Relaxed surfaces of Sr2V3O9 (Cc)

Miller indices refer to the conventional cell with roughly a = 7.6 Å, b = 16.3 Å, c = 7.0 Å, beta = 119.9°. A slab's termination, or an adsorbate's site, needn't be the most stable one. Unless it was free, the lattice is the bulk crystal's, which may come from another functional.

A (010) slab (36 O, 8 Sr and 12 V atoms), relaxed in r2SCAN:
56
Lattice="7.3032 0 0 -1.1704 12.4904 0 0 0 22.9291" pbc="T T F"
O 4.053 5.356 7.648
O -0.184 11.602 7.648
O 7.114 1.475 7.929
O 2.877 7.72 7.929
Sr 6.455 6.186 8.467
Sr 2.219 12.431 8.467
V 0.121 0.058 8.682
V 3.187 6.303 8.682
O 3.766 2.463 9.02
O 6.329 3.838 9.023
O -0.471 8.708 9.02
O 2.092 10.083 9.023
O 1.689 5.567 9.458
O 4.755 11.812 9.457
Sr 1.329 3.013 9.68
Sr 4.395 9.258 9.68
O 1.395 0.539 9.84
O 4.461 6.785 9.84
V 5.092 3.084 9.889
V 0.855 9.329 9.889
O 5.759 1.786 10.833
O 1.522 8.031 10.833
O -0.573 6.176 10.934
O 2.494 12.421 10.934
O 4.614 4.248 11.106
O 0.378 10.493 11.106
V 1.053 6.148 11.268
V 4.12 12.394 11.268
V 4.705 6.148 11.682
V 0.468 12.393 11.682
O 0.963 4.248 11.844
O 4.029 10.494 11.844
O 3.079 6.176 12.015
O -1.158 12.421 12.015
O 2.107 1.786 12.117
O 5.173 8.031 12.117
O 5.046 0.539 13.109
V 1.44 3.084 13.061
O 0.809 6.785 13.109
V 4.506 9.329 13.061
Sr 4.979 3.012 13.269
Sr 0.742 9.257 13.269
O 5.339 5.567 13.492
O 1.103 11.812 13.492
O 0.113 2.462 13.929
O 2.676 3.837 13.927
O 3.179 8.708 13.929
O 5.743 10.082 13.927
V 3.772 0.057 14.268
V -0.465 6.302 14.268
Sr 2.803 6.186 14.481
Sr 5.87 12.431 14.481
O 3.461 1.474 15.021
O 6.528 7.719 15.022
O 0.401 5.355 15.301
O 3.467 11.6 15.301

A (010) slab with OH added as an adsorbate (1 H, 37 O, 8 Sr and 12 V atoms, net moment 1 μB), relaxed in r2SCAN with the first 30 atoms held:
58
Lattice="7.3032 0 0 -1.1704 12.4904 0 0 0 22.9291" pbc="T T F"
O 4.053 5.356 6.398
O -0.184 11.602 6.398
O 7.114 1.475 6.679
O 2.877 7.72 6.679
Sr 6.455 6.186 7.217
Sr 2.219 12.431 7.217
V 0.121 0.058 7.432
V 3.187 6.303 7.432
O 3.766 2.463 7.77
O 6.329 3.838 7.773
O -0.471 8.708 7.77
O 2.092 10.083 7.773
O 1.689 5.567 8.208
O 4.755 11.812 8.207
Sr 1.329 3.013 8.43
Sr 4.395 9.258 8.43
O 1.395 0.539 8.59
V 5.092 3.084 8.639
O 4.461 6.785 8.59
V 0.855 9.329 8.639
O 5.759 1.786 9.583
O 1.522 8.031 9.583
O -0.573 6.176 9.684
O 2.494 12.421 9.684
O 4.614 4.248 9.856
O 0.378 10.493 9.856
V 1.053 6.148 10.018
V 4.12 12.394 10.018
V 4.705 6.148 10.432
V 0.468 12.393 10.432
O 0.992 4.232 10.58
O 4.086 10.527 10.63
O 5.108 8.022 10.74
O 3.075 6.178 10.775
O -1.158 12.418 10.765
O 2.134 1.779 10.856
O 5.059 0.589 11.843
V 1.493 3.089 11.808
O 0.679 6.735 11.829
V 4.56 9.309 11.785
O 5.393 5.678 11.919
Sr 0.904 9.24 12.011
Sr 5.08 3.064 12.05
O 1.124 11.825 12.232
O 3.242 8.72 12.643
O 0.179 2.434 12.678
O 2.741 3.856 12.656
O 5.844 9.911 12.704
V 3.799 0.07 12.999
Sr 5.892 12.365 13.206
Sr 2.831 6.258 13.31
V -0.351 6.496 13.341
O 3.497 1.454 13.805
O 0.314 5.166 13.987
O 3.528 11.573 13.975
O 5.202 6.808 14.121
O 0.415 7.77 14.092
H 5.333 7.503 14.775

A (11-1) slab (36 O, 8 Sr and 12 V atoms), relaxed in r2SCAN+U with the first 27 atoms held:
56
Lattice="7.2904 0 0 -2.1188 8.7079 0 0 0 27.1017" pbc="T T F"
O 0.6 8.588 10.021
O 4.585 1.853 10.237
V -0.571 7.404 10.318
Sr 3.071 7.923 10.539
O 3.693 5.196 10.796
O 0.047 5.997 11.104
O -1.736 8.109 11.324
Sr 1.529 1.858 11.538
O -0.782 3.459 11.521
V 5.183 2.32 11.721
O 5.787 0.965 12.484
O 1.567 4.366 12.456
O 3.86 3.005 12.651
V 3.131 4.838 12.688
V -0.514 4.994 12.748
O 2.863 6.799 12.807
O 3.059 0.144 12.93
O 5.212 5.499 12.892
V 1.538 7.511 13.718
O 0.215 6.379 13.949
Sr 5.174 7.976 13.892
O 1.193 1.753 14.093
O -0.615 3.856 14.359
O 3.03 4.602 14.647
Sr 3.664 1.9 14.922
V 0.021 2.432 15.106
O 2.142 8.005 15.193
O 4.458 6.922 6.286
O 1.665 8.182 6.386
O -0.158 5.823 6.799
V -1.18 7.068 7.023
O 6.577 2.423 7.145
V 2.885 7.336 7.07
O 1.153 0.284 7.238
V -0.26 1.077 7.964
Sr 3.403 1.508 8.025
O 5.584 0.028 8.214
O 4.365 4.042 8.303
O 2.467 6.179 8.519
Sr -0.483 4.228 8.905
O -1.415 6.807 8.901
V 3.148 4.706 9.229
O 1.982 3.485 9.34
O 0.128 1.605 9.487
O 6.111 1.28 15.406
O -0.615 8.446 15.918
O 4.75 6.476 16.003
V 3.623 5.164 16.189
Sr -0.086 5.906 16.334
O 0.977 2.512 16.602
O 4.424 3.853 16.811
O 2.337 5.834 17.142
V 1.521 0.792 17.24
Sr 3.308 8.24 17.351
O 3.145 0.788 17.692
O 0.406 0.187 18.321

A (11-1) slab (36 O, 8 Sr and 12 V atoms), relaxed in r2SCAN+U with the first 18 atoms held:
56
Lattice="7.2904 0 0 -2.1188 8.7079 0 0 0 27.1017" pbc="T T F"
O 4.458 6.922 6.283
O 1.665 8.182 6.383
O -0.158 5.823 6.796
V -1.18 7.068 7.02
O 6.577 2.423 7.142
V 2.885 7.336 7.068
O 1.153 0.284 7.235
V -0.26 1.077 7.961
Sr 3.403 1.508 8.022
O 5.584 0.028 8.211
O 4.365 4.042 8.3
O 2.467 6.179 8.516
Sr -0.483 4.228 8.903
O -1.415 6.807 8.899
V 3.148 4.706 9.226
O 1.982 3.485 9.338
O 0.128 1.605 9.484
O 0.6 8.588 10.018
O 4.567 1.869 10.281
V -0.593 7.418 10.339
Sr 3.091 7.974 10.58
O 3.69 5.177 10.803
O 0.069 6.027 11.108
Sr 1.678 1.906 11.439
O -1.704 8.119 11.38
O -0.747 3.512 11.535
V 5.233 2.369 11.738
O 1.613 4.395 12.45
O 5.817 1.015 12.507
O 3.937 3.057 12.713
V 3.179 4.875 12.7
O 3.151 0.202 12.778
V -0.402 5.041 12.769
O 2.917 6.845 12.808
O 5.306 5.473 12.972
V 1.6 7.642 13.669
O 1.042 1.684 13.829
O 0.284 6.502 13.922
Sr 5.106 8.01 13.909
O -0.283 3.999 14.549
O 3.101 4.696 14.627
Sr 3.782 2.14 15.063
V 0.236 2.435 15.073
O 2.245 8.241 15.097
O 6.235 1.452 15.542
O -0.529 8.415 15.881
O 4.774 6.544 16.04
V 3.633 5.255 16.195
Sr -0.049 5.94 16.282
O 1.414 2.443 16.416
O 4.392 3.923 16.836
O 2.332 5.929 17.105
V 1.665 0.752 17.204
Sr 3.374 8.323 17.337
O 3.258 0.678 17.746
O 0.465 0.294 18.266

A (11-1) slab with OH added as an adsorbate (1 H, 37 O, 8 Sr and 12 V atoms, net moment 1 μB), relaxed in r2SCAN+U with the first 15 atoms held:
58
Lattice="7.2904 0 0 -2.1188 8.7079 0 0 0 27.1017" pbc="T T F"
O 0.406 0.187 6.283
O 3.145 0.788 6.913
Sr 3.308 8.24 7.254
V 1.521 0.792 7.364
O 2.337 5.834 7.462
O 4.424 3.853 7.793
O 0.977 2.512 8.003
Sr -0.086 5.906 8.27
V 3.623 5.164 8.415
O 4.75 6.476 8.601
O -0.615 8.446 8.686
O 6.111 1.28 9.198
O 2.142 8.005 9.412
V 0.021 2.432 9.498
Sr 3.664 1.9 9.682
O 3.023 4.622 9.971
O -0.532 3.969 10.065
Sr 5.036 7.997 10.622
O 1.02 1.775 10.663
O 0.169 6.428 10.675
V 1.511 7.535 10.898
O 3.071 0.182 11.681
O 5.175 5.465 11.661
V -0.551 4.975 11.817
O 2.805 6.8 11.82
O 3.832 3.001 11.912
V 3.061 4.819 11.883
O 5.729 0.962 12.095
O 1.487 4.353 12.132
V 5.126 2.297 12.88
O -1.618 8.189 13.036
Sr 1.619 1.885 13.126
O 6.422 3.467 13.084
O -0.052 5.963 13.515
O 3.576 5.138 13.761
Sr 3.072 7.887 14.128
V -0.711 7.389 14.176
O 4.409 1.756 14.294
O 0.49 8.408 14.759
O 0.071 1.534 15.064
O 1.993 3.349 15.275
V 3.114 4.625 15.342
O 5.396 6.88 15.448
Sr -0.428 4.178 15.621
O 2.303 6.041 16.041
O 4.397 4.049 16.224
O 5.462 0.203 16.392
V 6.873 1.105 16.607
Sr 3.343 1.376 16.641
V -1.687 7.041 17.244
O 0.884 0.051 17.409
O 6.582 2.505 17.424
O -0.48 5.99 17.566
V 2.266 6.546 17.89
O 4.168 6.644 18.046
O 1.559 7.992 18.157
O 1.897 5.035 18.807
H 1.021 4.968 19.204

A (11-1) slab with OH added as an adsorbate (1 H, 37 O, 8 Sr and 12 V atoms, net moment 1 μB), relaxed in r2SCAN+U with the first 15 atoms held:
58
Lattice="7.2904 0 0 -2.1188 8.7079 0 0 0 27.1017" pbc="T T F"
O 0.406 0.187 6.283
O 3.145 0.788 6.913
Sr 3.308 8.24 7.254
V 1.521 0.792 7.364
O 2.337 5.834 7.462
O 4.424 3.853 7.793
O 0.977 2.512 8.003
Sr -0.086 5.906 8.27
V 3.623 5.164 8.415
O 4.75 6.476 8.601
O -0.615 8.446 8.686
O 6.111 1.28 9.198
O 2.142 8.005 9.412
V 0.021 2.432 9.498
Sr 3.664 1.9 9.682
O 3.017 4.626 9.969
O -0.524 3.973 10.059
Sr 5.059 7.995 10.643
O 1.016 1.773 10.667
O 0.168 6.434 10.67
V 1.515 7.536 10.9
O 3.067 0.185 11.669
O 5.17 5.465 11.66
V -0.55 4.99 11.814
O 2.805 6.794 11.83
O 3.829 2.996 11.897
V 3.064 4.816 11.877
O 5.716 0.954 12.1
O 1.497 4.345 12.13
V 5.119 2.302 12.869
O 6.413 3.469 13.046
Sr 1.59 1.872 13.129
O -1.635 8.166 13.08
O -0.037 5.948 13.497
O 3.589 5.08 13.786
Sr 3.163 7.94 14.108
V -0.678 7.374 14.204
O 4.41 1.805 14.309
O 0.535 8.418 14.738
O -0.031 1.525 14.988
O 1.849 3.452 15.269
V 3.042 4.639 15.35
O 5.527 6.831 15.503
Sr -0.627 4.176 15.566
O 2.406 6.192 16.033
O 4.251 3.992 16.28
O 5.507 0.072 16.439
V 6.89 1.081 16.564
Sr 3.378 1.357 16.63
O 1.003 0.188 17.315
O 6.497 2.471 17.359
V -1.484 7.073 17.369
O -0.432 5.836 17.6
V 2.585 6.727 17.773
O 1.595 7.945 18.164
O 4.234 6.88 18.302
H 1.015 5.319 18.605
O 1.996 5.299 18.613

A (11-1) slab with OH added as an adsorbate (1 H, 37 O, 8 Sr and 12 V atoms, net moment 1 μB), relaxed in r2SCAN+U with the first 15 atoms held:
58
Lattice="7.2904 0 0 -2.1188 8.7079 0 0 0 27.1017" pbc="T T F"
O 0.406 0.187 6.283
O 3.145 0.788 6.913
Sr 3.308 8.24 7.254
V 1.521 0.792 7.364
O 2.337 5.834 7.462
O 4.424 3.853 7.793
O 0.977 2.512 8.003
Sr -0.086 5.906 8.27
V 3.623 5.164 8.415
O 4.75 6.476 8.601
O -0.615 8.446 8.686
O 6.111 1.28 9.198
O 2.142 8.005 9.412
V 0.021 2.432 9.498
Sr 3.664 1.9 9.682
O 3.018 4.63 9.971
O -0.525 3.974 10.058
Sr 5.052 7.995 10.636
O 1.017 1.775 10.665
O 0.17 6.434 10.676
V 1.515 7.538 10.903
O 3.065 0.19 11.665
O 5.168 5.465 11.659
V -0.553 4.985 11.815
O 2.802 6.8 11.84
O 3.828 2.998 11.897
V 3.063 4.821 11.879
O 5.715 0.948 12.096
O 1.497 4.349 12.136
V 5.116 2.295 12.865
O 6.414 3.459 13.04
Sr 1.6 1.869 13.121
O -1.618 8.173 13.057
O -0.05 5.937 13.509
O 3.594 5.087 13.787
Sr 3.186 7.949 14.133
V -0.684 7.377 14.196
O 4.405 1.795 14.3
O 0.539 8.401 14.741
O -0.008 1.517 14.989
O 1.887 3.429 15.269
V 3.07 4.623 15.35
Sr -0.592 4.17 15.547
O 5.481 6.868 15.477
O 2.409 6.158 16.06
O 4.29 3.981 16.27
O 5.498 0.154 16.457
V 6.913 1.103 16.576
Sr 3.337 1.329 16.629
O 1.002 0.162 17.321
V -1.518 7.061 17.345
O 6.62 2.514 17.373
O -0.443 5.839 17.542
V 2.537 6.64 17.807
O 1.588 7.901 18.157
O 4.196 6.825 18.274
H 0.975 5.232 18.685
O 1.952 5.223 18.672

A (11-1) slab (36 O, 8 Sr and 12 V atoms), relaxed in r2SCAN+U with the first 15 atoms held:
56
Lattice="7.2904 0 0 -2.1188 8.7079 0 0 0 27.1017" pbc="T T F"
O 0.406 0.187 6.283
O 3.145 0.788 6.913
Sr 3.308 8.24 7.254
V 1.521 0.792 7.364
O 2.337 5.834 7.462
O 4.424 3.853 7.793
O 0.977 2.512 8.003
Sr -0.086 5.906 8.27
V 3.623 5.164 8.415
O 4.75 6.476 8.601
O -0.615 8.446 8.686
O 6.111 1.28 9.198
O 2.142 8.005 9.412
V 0.021 2.432 9.498
Sr 3.664 1.9 9.682
O 3.027 4.631 9.977
O -0.516 3.975 10.056
Sr 5.057 7.987 10.629
O 1.021 1.773 10.661
O 0.17 6.437 10.688
V 1.517 7.544 10.905
O 3.064 0.198 11.66
O 5.172 5.448 11.654
V -0.546 4.986 11.826
O 2.806 6.81 11.846
O 3.814 2.988 11.919
V 3.073 4.83 11.891
O 5.712 0.933 12.065
O 1.5 4.37 12.146
V 5.121 2.273 12.848
O 6.444 3.41 13.015
O -1.603 8.188 13.039
Sr 1.561 1.878 13.094
O -0.104 5.919 13.542
O 3.622 5.119 13.781
Sr 3.205 7.921 14.134
V -0.695 7.398 14.207
O 4.476 1.746 14.306
O 0.553 8.412 14.742
O -0.03 1.41 15.066
O 1.915 3.425 15.242
V 3.11 4.646 15.356
Sr -0.546 4.097 15.519
O 5.438 7.019 15.482
O 2.529 6.127 16.098
O 4.326 3.912 16.235
Sr 3.213 1.536 16.495
O 5.372 0.169 16.698
V 6.98 1.045 16.678
O 1.092 0.195 17.344
O -0.205 5.772 17.266
V -1.321 6.964 17.338
O -0.468 2.483 17.424
V 2.826 7.272 17.594
O 4.468 6.707 18.22
O 1.658 7.431 18.671

A (11-1) slab with O added as an adsorbate (37 O, 8 Sr and 12 V atoms, net moment 2 μB), relaxed in r2SCAN+U with the first 15 atoms held:
57
Lattice="7.2904 0 0 -2.1188 8.7079 0 0 0 27.1017" pbc="T T F"
O 0.406 0.187 6.283
O 3.145 0.788 6.913
Sr 3.308 8.24 7.254
V 1.521 0.792 7.364
O 2.337 5.834 7.462
O 4.424 3.853 7.793
O 0.977 2.512 8.003
Sr -0.086 5.906 8.27
V 3.623 5.164 8.415
O 4.75 6.476 8.601
O -0.615 8.446 8.686
O 6.111 1.28 9.198
O 2.142 8.005 9.412
V 0.021 2.432 9.498
Sr 3.664 1.9 9.682
O 3.02 4.622 9.97
O -0.533 3.969 10.061
Sr 5.035 8.001 10.622
O 1.019 1.778 10.665
O 0.163 6.428 10.672
V 1.507 7.533 10.896
O 3.071 0.179 11.679
O 5.167 5.467 11.66
V -0.561 4.975 11.813
O 2.799 6.795 11.82
O 3.828 2.999 11.912
V 3.054 4.816 11.885
O 5.719 0.959 12.098
O 1.483 4.347 12.134
V 5.122 2.295 12.884
O -1.607 8.203 13.021
Sr 1.642 1.885 13.139
O 6.411 3.473 13.072
O -0.059 5.959 13.506
O 3.56 5.123 13.772
Sr 3.072 7.899 14.118
V -0.712 7.391 14.162
O 4.398 1.761 14.299
O 0.495 8.397 14.753
O 0.031 1.571 15.015
O 1.987 3.362 15.319
V 3.113 4.624 15.362
O 5.374 6.904 15.427
Sr -0.45 4.174 15.611
O 2.351 6.076 16.073
O 4.405 4.067 16.234
O 5.514 0.143 16.389
V 6.893 1.109 16.567
Sr 3.392 1.316 16.72
V -1.612 7.103 17.204
O 0.982 0.111 17.322
O 6.541 2.484 17.39
O -0.425 6.042 17.448
V 2.451 6.631 17.865
O 4.306 6.742 18.137
O 1.596 8.002 18.196
O 1.98 5.439 18.801

A (11-1) slab with O2H added as an adsorbate (1 H, 38 O, 8 Sr and 12 V atoms, net moment 1 μB), relaxed in r2SCAN+U with the first 15 atoms held:
59
Lattice="7.2904 0 0 -2.1188 8.7079 0 0 0 27.1017" pbc="T T F"
O 0.406 0.187 6.283
O 3.145 0.788 6.913
Sr 3.308 8.24 7.254
V 1.521 0.792 7.364
O 2.337 5.834 7.462
O 4.424 3.853 7.793
O 0.977 2.512 8.003
Sr -0.086 5.906 8.27
V 3.623 5.164 8.415
O 4.75 6.476 8.601
O -0.615 8.446 8.686
O 6.111 1.28 9.198
O 2.142 8.005 9.412
V 0.021 2.432 9.498
Sr 3.664 1.9 9.682
O 3.02 4.63 9.974
O -0.527 3.973 10.06
Sr 5.051 7.994 10.631
O 1.022 1.776 10.661
O 0.167 6.433 10.681
V 1.513 7.538 10.901
O 3.071 0.193 11.663
O 5.165 5.459 11.67
V -0.556 4.979 11.822
O 2.804 6.802 11.833
O 3.831 3.002 11.91
V 3.06 4.827 11.884
O 5.728 0.947 12.076
O 1.496 4.344 12.14
V 5.125 2.283 12.861
O 6.418 3.452 13.047
O -1.597 8.184 13.041
Sr 1.626 1.857 13.112
O -0.06 5.922 13.519
O 3.548 5.143 13.801
Sr 3.197 7.935 14.134
V -0.691 7.372 14.191
O 4.415 1.745 14.28
O 0.549 8.368 14.752
O 0.017 1.546 15
O 2.008 3.346 15.29
V 3.14 4.593 15.37
O 5.435 6.914 15.449
Sr -0.453 4.158 15.552
O 4.436 3.975 16.188
O 2.393 6.023 16.205
O 5.513 0.163 16.457
V 6.928 1.11 16.582
Sr 3.339 1.308 16.599
O 1.027 0.174 17.317
V -1.494 7.071 17.312
O 6.641 2.513 17.397
O -0.351 5.919 17.43
V 2.551 6.575 17.925
O 4.241 6.778 18.285
O 1.688 7.891 18.254
O 2.888 4.319 18.667
H 3.712 4.485 19.158
O 2.018 5.366 19.155

A (11-1) slab with O2H added as an adsorbate (1 H, 38 O, 8 Sr and 12 V atoms, net moment 1 μB), relaxed in r2SCAN+U with the first 15 atoms held:
59
Lattice="7.2904 0 0 -2.1188 8.7079 0 0 0 27.1017" pbc="T T F"
O 0.406 0.187 6.283
O 3.145 0.788 6.913
Sr 3.308 8.24 7.254
V 1.521 0.792 7.364
O 2.337 5.834 7.462
O 4.424 3.853 7.793
O 0.977 2.512 8.003
Sr -0.086 5.906 8.27
V 3.623 5.164 8.415
O 4.75 6.476 8.601
O -0.615 8.446 8.686
O 6.111 1.28 9.198
O 2.142 8.005 9.412
V 0.021 2.432 9.498
Sr 3.664 1.9 9.682
O 2.994 4.598 9.948
O -0.517 3.964 10.078
O 1.021 1.759 10.665
O 0.159 6.442 10.653
Sr 5.069 7.992 10.677
V 1.512 7.525 10.889
O 5.19 5.476 11.625
O 3.108 0.157 11.731
V 3.054 4.787 11.842
V -0.536 5.021 11.846
O 2.818 6.774 11.776
O 3.838 3.004 11.869
O 5.786 1.071 12.13
O 1.482 4.351 12.134
V 5.13 2.397 12.896
Sr 1.435 1.863 13.181
O 6.426 3.542 13.151
O -1.842 8.11 13.28
O -0.017 6.072 13.465
O 3.687 5.01 13.68
Sr 2.893 8.031 13.951
O 4.425 1.839 14.315
V -0.731 7.379 14.313
O 0.408 8.563 14.72
O 1.905 3.433 15.203
V 3.073 4.662 15.226
O -0.036 1.61 15.255
O 2.364 6.25 15.689
O -1.503 6.694 15.757
Sr -0.547 4.194 15.907
O 4.266 4.125 16.24
O 3.26 8.579 16.351
Sr 3.355 1.528 16.582
V 6.651 1.007 16.692
V 2.371 6.852 17.444
O 5.965 2.304 17.465
O 0.671 0.202 17.603
V -1.697 7.067 17.612
O 1.704 5.132 17.674
O 1.196 7.939 17.76
O -0.814 5.852 18.265
O 3.89 6.905 18.296
O 1.592 5.609 19.02
H 0.598 5.796 19.008

A (11-1) slab with O2H added as an adsorbate (1 H, 38 O, 8 Sr and 12 V atoms, net moment 1 μB), relaxed in r2SCAN+U with the first 15 atoms held:
59
Lattice="7.2904 0 0 -2.1188 8.7079 0 0 0 27.1017" pbc="T T F"
O 0.406 0.187 6.283
O 3.145 0.788 6.913
Sr 3.308 8.24 7.254
V 1.521 0.792 7.364
O 2.337 5.834 7.462
O 4.424 3.853 7.793
O 0.977 2.512 8.003
Sr -0.086 5.906 8.27
V 3.623 5.164 8.415
O 4.75 6.476 8.601
O -0.615 8.446 8.686
O 6.111 1.28 9.198
O 2.142 8.005 9.412
V 0.021 2.432 9.498
Sr 3.664 1.9 9.682
O 3.023 4.618 9.97
O -0.526 3.972 10.059
Sr 5.053 7.996 10.631
O 1.018 1.775 10.666
O 0.163 6.434 10.676
V 1.512 7.537 10.899
O 3.072 0.189 11.668
O 5.167 5.455 11.668
V -0.551 4.986 11.823
O 2.804 6.794 11.823
O 3.826 2.992 11.918
V 3.058 4.816 11.877
O 5.719 0.95 12.099
O 1.491 4.34 12.128
V 5.121 2.29 12.879
O -1.599 8.183 13.036
Sr 1.599 1.865 13.128
O 6.419 3.454 13.053
O -0.04 5.935 13.51
O 3.558 5.115 13.781
Sr 3.183 7.918 14.103
V -0.671 7.389 14.183
O 4.429 1.776 14.321
O 0.544 8.418 14.74
O -0.068 1.489 14.996
O 1.916 3.412 15.304
V 3.075 4.648 15.358
O 5.486 6.92 15.457
Sr -0.545 4.156 15.564
O 2.424 6.163 16.074
O 4.342 4.025 16.222
O 3.397 8.658 16.5
V 6.882 1.043 16.574
Sr 3.38 1.429 16.638
O 1.04 0.253 17.293
V -1.406 7.098 17.315
O 6.442 2.421 17.355
O -0.316 5.9 17.416
V 2.68 6.97 17.71
O 1.616 8.076 18.224
O 4.362 6.857 18.306
H 3.951 4.95 18.738
O 3.08 4.5 18.798
O 2.185 5.588 18.759

A (11-1) slab with OH added as an adsorbate (1 H, 37 O, 8 Sr and 12 V atoms, net moment 1 μB), relaxed in r2SCAN+U with the first 15 atoms held:
58
Lattice="7.2904 0 0 -2.1188 8.7079 0 0 0 27.1017" pbc="T T F"
O 0.406 0.187 6.283
O 3.145 0.788 6.913
Sr 3.308 8.24 7.254
V 1.521 0.792 7.364
O 2.337 5.834 7.462
O 4.424 3.853 7.793
O 0.977 2.512 8.003
Sr -0.086 5.906 8.27
V 3.623 5.164 8.415
O 4.75 6.476 8.601
O -0.615 8.446 8.686
O 6.111 1.28 9.198
O 2.142 8.005 9.412
V 0.021 2.432 9.498
Sr 3.664 1.9 9.682
O 3.032 4.619 9.976
O -0.522 3.967 10.073
Sr 5.057 7.993 10.616
O 1.032 1.768 10.652
O 0.155 6.444 10.687
V 1.515 7.537 10.901
O 3.105 0.201 11.665
O 5.161 5.43 11.707
O 2.813 6.79 11.823
O 3.819 2.994 11.937
V 3.056 4.812 11.884
V -0.543 5 11.86
O 5.747 0.985 12.083
O 1.488 4.333 12.117
V 5.133 2.305 12.883
O -1.591 8.209 12.967
Sr 1.568 1.859 13.082
O 6.428 3.458 13.117
O -0.027 5.933 13.519
O 3.502 5.083 13.834
Sr 3.274 7.912 14.049
V -0.709 7.405 14.171
O 4.484 1.752 14.328
O 0.514 8.446 14.776
O 0.032 1.287 15.042
O 1.79 3.427 15.307
O 5.434 6.916 15.311
V 2.992 4.617 15.399
Sr -0.694 4.398 15.604
O 2.383 6.083 16.218
O 4.219 3.907 16.28
O 5.398 0.047 16.518
Sr 3.245 1.42 16.479
V 6.933 0.993 16.611
O 6.625 2.446 17.292
O 1.056 0.213 17.451
O -0.435 6.071 17.588
V 2.78 7.273 17.553
V -1.187 7.31 18.304
O 4.407 7.005 18.4
O 1.574 7.98 18.396
O -0.631 7.497 19.965
H 0.338 7.485 20.005

A (11-1) slab with OH added as an adsorbate (1 H, 37 O, 8 Sr and 12 V atoms, net moment 1 μB), relaxed in r2SCAN+U with the first 15 atoms held:
58
Lattice="7.2904 0 0 -2.1188 8.7079 0 0 0 27.1017" pbc="T T F"
O 0.406 0.187 6.283
O 3.145 0.788 6.913
Sr 3.308 8.24 7.254
V 1.521 0.792 7.364
O 2.337 5.834 7.462
O 4.424 3.853 7.793
O 0.977 2.512 8.003
Sr -0.086 5.906 8.27
V 3.623 5.164 8.415
O 4.75 6.476 8.601
O -0.615 8.446 8.686
O 6.111 1.28 9.198
O 2.142 8.005 9.412
V 0.021 2.432 9.498
Sr 3.664 1.9 9.682
O 3.03 4.622 9.977
O -0.52 3.967 10.072
O 1.035 1.769 10.649
Sr 5.06 7.992 10.616
O 0.156 6.444 10.692
V 1.515 7.539 10.902
O 3.106 0.204 11.664
O 5.159 5.429 11.704
O 2.817 6.795 11.825
O 3.814 2.996 11.939
V 3.061 4.818 11.882
V -0.544 5 11.866
O 5.749 0.986 12.074
O 1.492 4.343 12.123
V 5.133 2.304 12.877
O -1.583 8.219 12.966
Sr 1.557 1.863 13.076
O 6.434 3.447 13.108
O -0.043 5.923 13.525
O 3.509 5.093 13.838
Sr 3.288 7.941 14.035
V -0.713 7.403 14.176
O 4.495 1.739 14.321
O 0.539 8.413 14.776
O 0.084 1.301 15.083
O 1.822 3.444 15.311
O 5.414 6.944 15.306
V 3.041 4.606 15.403
Sr -0.655 4.362 15.636
O 4.262 3.859 16.247
O 2.474 6.083 16.284
Sr 3.201 1.406 16.472
O 5.38 0.075 16.551
V 6.997 0.996 16.662
O 6.687 2.448 17.339
O 1.098 0.259 17.469
V 2.908 7.303 17.509
O -0.49 5.919 17.592
O 4.347 7.091 18.381
V -1.021 7.251 18.362
O 1.603 7.744 18.381
O -0.725 7.456 20.114
H 0.128 7.158 20.45

A (11-1) slab with OH added as an adsorbate (1 H, 37 O, 8 Sr and 12 V atoms, net moment 1 μB), relaxed in r2SCAN+U with the first 15 atoms held:
58
Lattice="7.2904 0 0 -2.1188 8.7079 0 0 0 27.1017" pbc="T T F"
O 0.406 0.187 6.283
O 3.145 0.788 6.913
Sr 3.308 8.24 7.254
V 1.521 0.792 7.364
O 2.337 5.834 7.462
O 4.424 3.853 7.793
O 0.977 2.512 8.003
Sr -0.086 5.906 8.27
V 3.623 5.164 8.415
O 4.75 6.476 8.601
O -0.615 8.446 8.686
O 6.111 1.28 9.198
O 2.142 8.005 9.412
V 0.021 2.432 9.498
Sr 3.664 1.9 9.682
O 3.032 4.62 9.976
O -0.522 3.966 10.072
Sr 5.055 7.992 10.616
O 1.033 1.768 10.65
O 0.156 6.443 10.686
V 1.515 7.537 10.901
O 3.103 0.199 11.666
O 5.162 5.431 11.708
O 2.814 6.791 11.821
O 3.819 2.994 11.938
V 3.058 4.813 11.885
V -0.541 5.002 11.86
O 5.746 0.985 12.087
O 1.489 4.336 12.115
V 5.134 2.307 12.884
O -1.595 8.209 12.97
Sr 1.566 1.862 13.08
O 6.431 3.458 13.116
O -0.019 5.939 13.512
O 3.497 5.086 13.836
Sr 3.27 7.911 14.047
V -0.705 7.406 14.17
O 4.489 1.761 14.332
O 0.519 8.447 14.771
O 0.044 1.286 15.043
O 1.79 3.424 15.307
O 5.449 6.906 15.315
V 2.987 4.617 15.401
Sr -0.698 4.403 15.605
O 2.365 6.081 16.219
O 4.217 3.913 16.282
O 5.403 0.046 16.505
Sr 3.247 1.413 16.484
V 6.934 0.994 16.609
O 6.617 2.446 17.287
O 1.049 0.213 17.459
V 2.767 7.282 17.543
O -0.451 6.069 17.618
V -1.204 7.314 18.318
O 4.388 7.01 18.399
O 1.567 8.008 18.373
O -0.673 7.509 19.987
H 0.284 7.414 20.091
